Relaxed surfaces of Pd5HgSe (P4/mmm)

Miller indices refer to the conventional cell with roughly a = 4.0 Å, c = 7.1 Å. A slab's termination, or an adsorbate's site, needn't be the most stable one. Unless it was free, the lattice is the bulk crystal's, which may come from another functional.

A (001) slab (4 Hg, 20 Pd and 4 Se atoms), relaxed in r2SCAN:
28
Lattice="5.7147 0 0 0 5.7147 0 0 0 28.4883" pbc="T T F"
Se 0 0 7.423
Pd 1.471 1.471 8.697
Pd 4.244 1.471 8.697
Pd 1.471 4.244 8.697
Pd 4.244 4.244 8.697
Pd 0 0 10.724
Hg 2.857 0 10.674
Hg 0 2.857 10.674
Pd 2.857 2.857 10.715
Pd 1.42 1.42 12.725
Pd 4.295 1.42 12.725
Pd 1.42 4.295 12.725
Pd 4.295 4.295 12.725
Se 2.857 2.857 14.217
Se 0 0 14.271
Pd 1.438 1.438 15.763
Pd 4.277 1.438 15.763
Pd 1.438 4.277 15.763
Pd 4.277 4.277 15.763
Pd 0 0 17.774
Hg 2.857 0 17.814
Hg 0 2.857 17.814
Pd 2.857 2.857 17.764
Pd 1.387 1.387 19.792
Pd 4.328 1.387 19.792
Pd 1.387 4.328 19.792
Pd 4.328 4.328 19.792
Se 2.857 2.857 21.065

A (001) slab with O added as an adsorbate (8 Hg, 1 O, 40 Pd and 8 Se atoms), relaxed in r2SCAN with the first 30 atoms held:
57
Lattice="5.7147 5.7147 0 -5.7147 5.7147 0 0 0 28.4883" pbc="T T F"
Se 0 0 6.173
Se 0 5.715 6.173
Pd -1.471 1.471 7.447
Pd 1.471 1.471 7.447
Pd -4.244 4.244 7.447
Pd -1.471 4.244 7.447
Pd 1.471 4.244 7.447
Pd 4.244 4.244 7.447
Pd -1.471 7.185 7.447
Pd 1.471 7.185 7.447
Hg 0 2.857 9.424
Hg -2.857 5.715 9.424
Hg 2.857 5.715 9.424
Hg 0 8.572 9.424
Pd 0 0 9.474
Pd -2.857 2.857 9.465
Pd 2.857 2.857 9.465
Pd 0 5.715 9.474
Pd -1.42 1.42 11.475
Pd 1.42 1.42 11.475
Pd -4.295 4.295 11.475
Pd -1.42 4.295 11.475
Pd 1.42 4.295 11.475
Pd 4.295 4.295 11.475
Pd -1.42 7.134 11.475
Pd 1.42 7.134 11.475
Se 0 0 13.021
Se -2.857 2.857 12.967
Se 2.857 2.857 12.967
Se 0 5.715 13.021
Pd -1.442 1.442 14.511
Pd 1.442 1.442 14.511
Pd -4.273 4.273 14.511
Pd -1.436 4.278 14.522
Pd 1.436 4.278 14.522
Pd 4.273 4.273 14.511
Pd -1.436 7.151 14.522
Pd 1.436 7.151 14.522
Pd 0 0 16.474
Pd 0 5.715 16.541
Pd -2.857 2.857 16.556
Hg 0 2.854 16.562
Pd 2.857 2.857 16.556
Hg -2.861 5.715 16.562
Hg 2.861 5.715 16.562
Hg 0 8.576 16.562
Pd -1.397 4.318 18.539
Pd 1.397 4.318 18.539
Pd -1.397 7.111 18.539
Pd 1.397 7.111 18.539
Pd -1.397 1.397 18.607
Pd 1.397 1.397 18.607
Pd -4.318 4.318 18.607
Pd 4.318 4.318 18.607
O 0 0 19.368
Se -2.857 2.857 19.849
Se 2.857 2.857 19.849
